Relaxed structures from a DFT study of a free-standing 0.8 nm thick (0001) film of MoP (P-6m2); 5 atomic layers, both faces P-terminated

They can include metastable forms, forms that only their symmetry keeps from distorting, and reference structures, such as a clean host or a free molecule. Many lattices were held, and may come from another functional.

A film (2 Mo and 3 P atoms), relaxed in PBEsol:
5
Lattice="3.2359 0 0 1.618 2.8024 0 0 0 21.4" pbc="T T F"
P 1.618 0.934 7.569
Mo 0 0 9.101
P 1.618 0.934 10.7
Mo 0 0 12.299
P 1.618 0.934 13.831

A film (2 Mo and 3 P atoms), relaxed in r2SCAN:
5
Lattice="3.2359 0 0 1.618 2.8024 0 0 0 21.4" pbc="T T F"
P 1.618 0.934 7.553
Mo 0 0 9.084
P 1.618 0.934 10.7
Mo 0 0 12.316
P 1.618 0.934 13.847
